Relaxed crystal structures

Mg2ZrAu (P42/mmc), relaxed in r2SCAN:
{"group": "P4_2/mmc", "cell": {"a": 5.45, "c": 5.291}, "sites": [["Mg", "4j", 0.2536, 0, 0], ["Zr", "2f", 0.5, 0.5, 0.25], ["Au", "2c", 0, 0.5, 0]]}

Mg2ZrAu (P4/mmm), relaxed in r2SCAN:
{"group": "P4/mmm", "cell": {"a": 3.142, "c": 8.124}, "sites": [["Au", "1a", 0, 0, 0], ["Zr", "1b", 0, 0, 0.5], ["Mg", "2h", 0.5, 0.5, 0.2122]]}

Mg2ZrAu (P-3m1), relaxed in r2SCAN:
{"group": "P-3m1", "cell": {"a": 4.661, "c": 8.863}, "sites": [["Au", "2d", "1/3", "2/3", 0.242], ["Mg", "2c", 0, 0, 0.2493], ["Zr", "2d", "1/3", "2/3", 0.5808], ["Mg", "2d", "1/3", "2/3", 0.9284]]}

Mg2ZrAu (Pmc21), relaxed in r2SCAN:
{"group": "Pmc2_1", "cell": {"a": 27.686, "b": 8.527, "c": 6.151}, "sites": [["Zr", "2a", 0, 0.5038, 0.01], ["Zr", "2a", 0, 0.8474, 0.2266], ["Zr", "2a", 0, 0.8304, 0.7286], ["Zr", "4c", 0.0925, 0.008, 0.9802], ["Zr", "4c", 0.0952, 0.6649, 0.7801], ["Zr", "4c", 0.0869, 0.665, 0.2751], ["Mg", "4c", 0.1845, 0.4633, -0.0013], ["Mg", "4c", 0.183, 0.8195, 0.1328], ["Au", "4c", 0.1794, 0.8541, 0.6676], ["Mg", "4c", 0.262, 0.0502, 0.9171], ["Mg", "4c", 0.2621, 0.6902, 0.784], ["Au", "4c", 0.2627, 0.6322, 0.2252], ["Mg", "4c", 0.3416, 0.4486, -0.0046], ["Mg", "4c", 0.3416, 0.8113, 0.1232], ["Au", "4c", 0.3416, 0.8699, 0.6828], ["Mg", "4c", 0.4211, 0.0529, 0.9128], ["Mg", "4c", 0.4208, 0.6898, 0.7858], ["Au", "4c", 0.4207, 0.6293, 0.225], ["Mg", "2b", 0.5, 0.4466, -0.005], ["Mg", "2b", 0.5, 0.8096, 0.1218], ["Au", "2b", 0.5, 0.8713, 0.6829]]}

Mg2ZrAu (P3), relaxed in r2SCAN:
{"group": "P3", "cell": {"a": 7.964, "c": 26.443}, "sites": [["Zr", "3d", 0.8946, 0.3216, 0.8549], ["Zr", "3d", 0.7485, -0.0112, 0.9149], ["Zr", "3d", 0.5846, 0.6633, 0.9727], ["Zr", "3d", 0.4147, 0.3351, 0.0327], ["Zr", "3d", 0.2534, 0.0044, 0.0905], ["Zr", "3d", 0.0896, 0.664, 0.1503], ["Mg", "3d", 0.916, 0.2934, 0.2072], ["Au", "3d", 0.0007, 0.658, 0.2662], ["Mg", "3d", 0.614, 0.6702, 0.3193], ["Mg", "3d", 0.9625, 0.6754, 0.3723], ["Au", "3d", 0.6596, 0.6652, 0.426], ["Mg", "3d", 0.0731, 0.6865, 0.4836], ["Mg", "3d", 0.689, 0.6058, 0.5311], ["Au", "3d", -0.0066, 0.6561, 0.5905], ["Mg", "3d", 0.643, 0.6812, 0.639], ["Mg", "3d", 0.9718, 0.6925, 0.6979], ["Au", "3d", 0.6563, 0.6666, 0.745], ["Mg", "3d", 0.1118, 0.6901, 0.8049], ["Au", "1a", 0, 0, 0.003], ["Au", "1a", 0, 0, 0.1701], ["Mg", "1a", 0, 0, 0.2745], ["Mg", "1a", 0, 0, 0.4457], ["Mg", "1a", 0, 0, 0.5771], ["Mg", "1a", 0, 0, 0.7987], ["Au", "1b", "1/3", "2/3", 0.0615], ["Mg", "1b", "1/3", "2/3", 0.2404], ["Mg", "1b", "1/3", "2/3", 0.4013], ["Mg", "1b", "1/3", "2/3", 0.5694], ["Mg", "1b", "1/3", "2/3", 0.7107], ["Au", "1b", "1/3", "2/3", 0.8882], ["Au", "1c", "2/3", "1/3", 0.1198], ["Mg", "1c", "2/3", "1/3", 0.2932], ["Mg", "1c", "2/3", "1/3", 0.4382], ["Mg", "1c", "2/3", "1/3", 0.6249], ["Mg", "1c", "2/3", "1/3", 0.7586], ["Au", "1c", "2/3", "1/3", 0.945]]}

Mg2ZrAu (Ama2), relaxed in r2SCAN:
{"group": "Ama2", "cell": {"a": 5.311, "b": 7.634, "c": 7.855}, "sites": [["Zr", "4a", 0, 0, 0.5], ["Au", "4b", 0.25, 0.1576, 0.1141], ["Mg", "4b", 0.25, 0.3881, 0.3775], ["Mg", "4b", 0.25, 0.775, 0.2324]]}

Mg2ZrAu (P3), relaxed in r2SCAN:
{"group": "P3", "cell": {"a": 7.991, "c": 29.314}, "sites": [["Zr", "3d", 0.9423, 0.3764, 0.868], ["Zr", "3d", 0.7644, -0.0038, 0.9188], ["Zr", "3d", 0.5853, 0.6633, 0.9748], ["Zr", "3d", 0.4154, 0.3365, 0.026], ["Zr", "3d", 0.2468, 0.0188, 0.0815], ["Zr", "3d", 0.103, 0.6753, 0.1321], ["Mg", "3d", 0.8826, 0.3118, 0.178], ["Au", "3d", 0.3356, 0.33, 0.2297], ["Mg", "3d", 0.2676, -0.0101, 0.2734], ["Mg", "3d", 0.3696, 0.3791, 0.3244], ["Au", "3d", 0.6772, 0.6736, 0.3714], ["Mg", "3d", 0.7202, -0.0244, 0.4251], ["Mg", "3d", 0.9365, 0.3461, 0.4678], ["Au", "3d", -0.0016, 0.6636, 0.5188], ["Mg", "3d", 0.5985, 0.6582, 0.5683], ["Mg", "3d", 0.7415, 0.0258, 0.6126], ["Au", "3d", 0.6707, 0.6789, 0.6646], ["Mg", "3d", 0.0079, 0.6337, 0.7122], ["Mg", "3d", 0.2906, -0.0092, 0.7613], ["Au", "3d", -0.0062, 0.6673, 0.8061], ["Au", "1a", 0, 0, 0.0002], ["Zr", "1a", 0, 0, 0.1762], ["Mg", "1a", 0, 0, 0.35], ["Mg", "1a", 0, 0, 0.5174], ["Mg", "1a", 0, 0, 0.6903], ["Zr", "1a", 0, 0, 0.8346], ["Au", "1b", "1/3", "2/3", 0.0528], ["Mg", "1b", "1/3", "2/3", 0.2239], ["Mg", "1b", "1/3", "2/3", 0.3864], ["Mg", "1b", "1/3", "2/3", 0.4938], ["Mg", "1b", "1/3", "2/3", 0.6491], ["Mg", "1b", "1/3", "2/3", 0.8095], ["Au", "1b", "1/3", "2/3", 0.9044], ["Au", "1c", "2/3", "1/3", 0.1014], ["Mg", "1c", "2/3", "1/3", 0.2645], ["Mg", "1c", "2/3", "1/3", 0.3847], ["Mg", "1c", "2/3", "1/3", 0.5452], ["Mg", "1c", "2/3", "1/3", 0.657], ["Mg", "1c", "2/3", "1/3", 0.782], ["Au", "1c", "2/3", "1/3", 0.9435]]}

Mg2ZrAu (R-3), relaxed in r2SCAN:
{"group": "R-3", "cell": {"a": 8.017, "c": 26.608}, "sites": [["Zr", "18f", 0.307, -0.0574, 0.0293], ["Au", "18f", 0.6743, 0.0183, 0.0843], ["Mg", "18f", 0.4287, 0.0703, 0.1458], ["Mg", "6c", 0, 0, 0.0908], ["Mg", "6c", 0, 0, 0.2809], ["Mg", "6c", 0, 0, 0.4412]]}

Mg2ZrAu (Pnma), relaxed in r2SCAN:
{"group": "Pnma", "cell": {"a": 6.804, "b": 8.707, "c": 5.623}, "sites": [["Zr", "4c", 0.0231, 0.25, 0.9066], ["Mg", "8d", 0.1888, 0.041, 0.3531], ["Au", "4c", 0.8988, 0.25, 0.4252]]}

Mg2ZrAu (C2/m), relaxed in r2SCAN:
{"group": "C2/m", "cell": {"a": 10.712, "b": 3.332, "c": 9.281, "beta": 87.23}, "sites": [["Mg", "4i", 0.0512, 0, 0.2441], ["Au", "4i", 0.7582, 0, 0.2659], ["Zr", "4i", 0.3629, 0, 0.0429], ["Mg", "4i", 0.3663, 0, 0.4587]]}

Mg2ZrAu (C2/m), relaxed in r2SCAN:
{"group": "C2/m", "cell": {"a": 10.996, "b": 3.436, "c": 17.664, "beta": 88.86}, "sites": [["Zr", "4i", 0.3674, 0, 0.0235], ["Zr", "4i", 0.0657, 0, 0.1217], ["Au", "4i", 0.7725, 0, 0.1368], ["Mg", "4i", 0.382, 0, 0.2339], ["Mg", "4i", 0.6494, 0, 0.2775], ["Mg", "4i", 0.9574, 0, 0.3778], ["Au", "4i", 0.2564, 0, 0.3783], ["Mg", "4i", 0.6399, 0, 0.4766]]}

Mg2ZrAu (C2/m), relaxed in r2SCAN:
{"group": "C2/m", "cell": {"a": 10.83, "b": 3.372, "c": 90.735, "beta": 90.25}, "sites": [["Zr", "4i", 0.369, 0, 0.0039], ["Zr", "4i", 0.0697, 0, 0.0265], ["Au", "4i", 0.7817, 0, 0.0266], ["Zr", "4i", 0.3707, 0, 0.0493], ["Zr", "4i", 0.6332, 0, 0.057], ["Zr", "4i", 0.9347, 0, 0.0798], ["Au", "4i", 0.2228, 0, 0.0797], ["Zr", "4i", 0.6356, 0, 0.1023], ["Zr", "4i", 0.3737, 0, 0.11], ["Zr", "4i", 0.0734, 0, 0.1332], ["Au", "4i", 0.7852, 0, 0.1326], ["Zr", "4i", 0.3748, 0, 0.155], ["Zr", "4i", 0.6395, 0, 0.1632], ["Mg", "4i", 0.9453, 0, 0.1842], ["Au", "4i", 0.239, 0, 0.1858], ["Mg", "4i", 0.6257, 0, 0.2052], ["Mg", "4i", 0.3519, 0, 0.2138], ["Mg", "4i", 0.0372, 0, 0.2337], ["Au", "4i", 0.7421, 0, 0.2337], ["Mg", "4i", 0.3529, 0, 0.2537], ["Mg", "4i", 0.6285, 0, 0.2622], ["Mg", "4i", 0.9444, 0, 0.2821], ["Au", "4i", 0.2396, 0, 0.2821], ["Mg", "4i", 0.6309, 0, 0.302], ["Mg", "4i", 0.3552, 0, 0.3105], ["Mg", "4i", 0.0409, 0, 0.3305], ["Au", "4i", 0.7462, 0, 0.3305], ["Mg", "4i", 0.3563, 0, 0.3505], ["Mg", "4i", 0.6325, 0, 0.3589], ["Mg", "4i", 0.9481, 0, 0.3789], ["Au", "4i", 0.2427, 0, 0.3789], ["Mg", "4i", 0.6339, 0, 0.3989], ["Mg", "4i", 0.3583, 0, 0.4074], ["Mg", "4i", 0.0444, 0, 0.4274], ["Au", "4i", 0.7495, 0, 0.4274], ["Mg", "4i", 0.3602, 0, 0.4473], ["Mg", "4i", 0.6364, 0, 0.4558], ["Mg", "4i", 0.9518, 0, 0.4758], ["Au", "4i", 0.2469, 0, 0.4758], ["Mg", "4i", 0.6378, 0, 0.4957]]}

Mg2ZrAu (P-3), relaxed in r2SCAN:
{"group": "P-3", "cell": {"a": 8.092, "c": 17.336}, "sites": [["Mg", "2c", 0, 0, 0.098], ["Mg", "2d", "1/3", "2/3", 0.1081], ["Mg", "2d", "1/3", "2/3", 0.8276], ["Mg", "6g", 0.0297, 0.3373, 0.1979], ["Mg", "6g", 0.0342, 0.3328, 0.713], ["Mg", "6g", 0.0961, 0.6938, 0.9678], ["Zr", "2c", 0, 0, 0.4111], ["Zr", "2d", "1/3", "2/3", 0.3085], ["Zr", "2d", "1/3", "2/3", 0.6035], ["Zr", "6g", 0.1084, 0.6925, 0.4638], ["Au", "6g", 0.003, 0.3381, 0.3575], ["Au", "6g", 0.0076, 0.3439, 0.8735]]}
